Relaxed structures: Fd-3m TiW(100) [bcc (100)] on I222 Ag2BaSnS4(001)

5 cells of TiW(100) on 2 of Ag2BaSnS4(001), with [031] along [110]; the film is strained by +0.9% and −3.5% in the plane and +1.8% along its normal. The learned potential PET-MAD placed the film on the substrate, for up to three pairs of terminations. DFT then relaxed up to 6 Å on each side of the interface, with the rest of the substrate held and the rest of the film rigid, and the same atoms of each slab alone.

The interface (24 Ag, 12 Ba, 48 S, 12 Sn, 40 Ti and 40 W atoms), relaxed in r2SCAN+rVV10:
176
Lattice="6.8451 7.1502 0 -6.8451 7.1502 0 0 0 50.4" pbc="T T F"
Ag -0.009 0.015 7.43
S -4.937 5.763 7.361
S 1.908 5.763 7.361
Ag -0.009 7.165 7.43
S -1.927 8.564 7.361
S 4.918 8.564 7.361
Sn -3.429 7.159 8.607
Sn 3.416 7.159 8.607
Ba 0.001 3.582 8.87
Ba 0.001 10.732 8.87
S -2.082 5.752 10.065
S 4.763 5.752 10.065
S -4.769 8.562 10.076
S 2.076 8.562 10.076
Ag -0.001 0.006 10.387
Ag -0.001 7.156 10.387
Ag -3.425 3.58 11.197
Ag 3.42 3.58 11.197
S -1.383 2.164 11.423
S 1.377 4.994 11.425
S -1.383 9.314 11.423
S 1.376 12.144 11.425
Sn 0 3.575 12.781
Ba -3.423 7.15 12.781
Ba 3.423 7.15 12.781
Sn 0 10.725 12.781
S 1.39 2.184 14.16
S -1.39 4.966 14.16
S 1.39 9.334 14.16
S -1.39 12.116 14.16
Ag -3.423 3.575 14.305
Ag 3.423 3.575 14.305
Ag 0 0 15.302
Ag 0 7.15 15.302
S -4.813 5.759 15.447
S 2.032 5.759 15.447
S -2.032 8.541 15.447
S 4.813 8.541 15.447
Ba 0 3.575 16.826
Sn -3.423 7.15 16.826
Sn 3.423 7.15 16.826
Ba 0 10.725 16.826
S -2.032 5.759 18.204
S 4.813 5.759 18.204
S -4.813 8.541 18.204
S 2.032 8.541 18.204
Ag 0 0 18.349
Ag 0 7.15 18.349
Ag -3.423 3.575 19.347
Ag 3.423 3.575 19.347
S -1.39 2.184 19.492
S 1.39 4.966 19.492
S -1.39 9.334 19.492
S 1.39 12.116 19.492
Sn 0 3.575 20.87
Ba -3.423 7.15 20.87
Ba 3.423 7.15 20.87
Sn 0 10.725 20.87
S 1.39 2.184 22.249
S -1.39 4.966 22.249
S 1.39 9.334 22.249
S -1.39 12.116 22.249
Ag -3.423 3.575 22.394
Ag 3.423 3.575 22.394
Ag 0 0 23.392
Ag 0 7.15 23.392
S -4.813 5.759 23.536
S 2.032 5.759 23.536
S -2.032 8.541 23.536
S 4.813 8.541 23.536
Ba 0 3.575 24.915
Sn -3.423 7.15 24.915
Sn 3.423 7.15 24.915
Ba 0 10.725 24.915
S -4.905 8.599 26.129
S 1.923 8.58 26.137
S -2.038 5.743 26.303
S 4.795 5.731 26.305
Ag 0.008 7.078 26.469
Ag 0.026 14.214 26.478
Ag -3.412 3.669 27.445
S -1.498 2.141 27.545
Ag 3.455 3.671 27.53
S -1.453 9.321 27.625
S 1.367 12.082 27.635
S 1.352 4.893 27.695
Ba -3.679 7.301 28.569
Ba 3.143 7.273 28.578
Ag 1.554 3.502 29.723
Ag 1.668 10.851 29.774
Sn -1.054 2.319 29.982
Sn -0.923 9.485 30.064
S -2.389 5.284 30.733
S 4.412 5.198 30.775
S -6.36 6.658 30.758
S 0.564 6.703 30.809
Ti -0.229 4.524 31.623
Ti -3.174 10.141 31.646
Ti 5.15 7.353 31.707
Ti 1.297 8.84 31.729
Ti -4.391 5.908 31.833
W -0.261 11.675 31.841
W 1.097 1.612 31.862
W -1.621 7.366 31.874
W 3.814 10.27 31.859
W 2.477 5.903 32.039
Ti -0.951 9.514 33.34
W -0.948 2.358 33.357
Ti 1.765 3.771 33.377
Ti -2.31 5.215 33.377
W 4.541 5.179 33.436
W 0.41 6.672 33.446
W -3.693 8.081 33.375
Ti 3.184 8.075 33.405
W 1.781 10.934 33.399
Ti 0.41 13.797 33.399
Ti 1.091 1.638 34.944
Ti 3.852 10.228 34.941
W -0.275 4.496 34.961
W -4.375 5.926 34.969
Ti 2.47 5.918 34.967
Ti -1.623 7.365 34.951
W 5.214 7.36 34.973
W 1.101 8.799 34.971
W -3.01 10.209 34.962
Ti -0.286 11.648 34.958
Ti -0.953 2.354 36.588
W 1.784 3.774 36.596
W -2.323 5.209 36.596
Ti 4.519 5.205 36.596
Ti 0.415 6.644 36.592
Ti -3.685 8.077 36.591
W 3.154 8.078 36.601
W -0.956 9.505 36.6
Ti 1.776 10.925 36.598
W 0.415 13.796 36.599
W 1.098 1.636 38.195
Ti -0.273 4.496 38.192
Ti -4.38 5.926 38.192
W 2.467 5.926 38.195
W -1.64 7.356 38.195
Ti 5.203 7.356 38.192
Ti 1.096 8.786 38.192
Ti -3.011 10.216 38.192
W 3.836 10.216 38.195
W -0.271 11.646 38.195
W -0.957 2.349 39.787
Ti 1.781 3.78 39.823
Ti -2.326 5.21 39.823
W 4.519 5.21 39.787
W 0.412 6.64 39.787
W -3.695 8.07 39.787
Ti 3.15 8.07 39.823
Ti -0.957 9.5 39.823
W 1.781 10.93 39.787
Ti 0.412 13.79 39.823
Ti 1.096 1.633 41.431
W -0.271 4.495 41.414
W -4.378 5.925 41.414
Ti 2.465 5.923 41.431
Ti -1.642 7.353 41.431
W 5.205 7.355 41.414
W 1.098 8.785 41.414
W -3.009 10.215 41.414
Ti 3.834 10.213 41.431
Ti -0.273 11.643 41.431
W 1.785 3.777 42.803
W -2.322 5.207 42.803
W 3.154 8.067 42.803
W -0.953 9.497 42.803
W 0.416 13.787 42.803
Ti -0.96 2.356 43.057
Ti 4.516 5.216 43.057
Ti 0.409 6.646 43.057
Ti -3.698 8.076 43.057
Ti 1.778 10.936 43.057

The strained slab of Fd-3m TiW(100) [bcc (100)] alone (40 Ti and 40 W atoms), relaxed in r2SCAN+rVV10:
80
Lattice="6.8451 7.1502 0 -6.8451 7.1502 0 0 0 25.6" pbc="T T F"
Ti -0.287 4.507 7.184
Ti -4.393 5.936 7.184
Ti 5.189 7.367 7.184
Ti 1.082 8.797 7.184
Ti -3.025 10.227 7.184
W 1.085 1.645 7.421
W 2.454 5.935 7.421
W -1.653 7.364 7.421
W 3.824 10.225 7.421
W -0.283 11.655 7.421
W -0.968 2.36 8.795
Ti 1.769 3.79 8.751
Ti -2.338 5.22 8.751
W 4.508 5.22 8.795
W 0.4 6.65 8.795
W -3.706 8.08 8.795
Ti 3.138 8.08 8.751
Ti -0.969 9.51 8.751
W 1.77 10.94 8.795
Ti 0.4 13.8 8.75
Ti 1.085 1.645 10.364
W -0.284 4.505 10.381
W -4.391 5.935 10.381
Ti 2.455 5.935 10.364
Ti -1.653 7.365 10.364
W 5.192 7.365 10.381
W 1.085 8.795 10.381
W -3.022 10.225 10.381
Ti 3.824 10.225 10.364
Ti -0.284 11.655 10.364
Ti -0.968 2.36 12.01
W 1.77 3.79 12.01
W -2.337 5.22 12.01
Ti 4.508 5.22 12.01
Ti 0.401 6.65 12.01
Ti -3.706 8.08 12.01
W 3.139 8.081 12.01
W -0.968 9.511 12.01
Ti 1.77 10.94 12.01
W 0.401 13.801 12.01
W 1.086 1.645 13.604
Ti -0.285 4.505 13.601
Ti -4.392 5.935 13.601
W 2.455 5.935 13.604
W -1.652 7.365 13.604
Ti 5.191 7.365 13.601
Ti 1.084 8.795 13.601
Ti -3.023 10.225 13.601
W 3.824 10.225 13.604
W -0.283 11.655 13.604
W -0.969 2.358 15.195
Ti 1.769 3.789 15.232
Ti -2.338 5.219 15.232
W 4.507 5.218 15.195
W 0.4 6.648 15.195
W -3.707 8.078 15.195
Ti 3.138 8.079 15.232
Ti -0.969 9.509 15.232
W 1.769 10.938 15.195
Ti 0.4 13.799 15.232
Ti 1.084 1.642 16.84
W -0.283 4.503 16.822
W -4.39 5.934 16.822
Ti 2.453 5.932 16.84
Ti -1.654 7.362 16.84
W 5.193 7.364 16.822
W 1.086 8.794 16.822
W -3.021 10.224 16.822
Ti 3.822 10.222 16.84
Ti -0.285 11.652 16.84
W 1.773 3.785 18.212
W -2.334 5.215 18.212
W 3.142 8.076 18.212
W -0.965 9.506 18.212
W 0.404 13.796 18.212
Ti -0.972 2.364 18.466
Ti 4.504 5.224 18.466
Ti 0.397 6.654 18.466
Ti -3.71 8.084 18.466
Ti 1.766 10.944 18.466
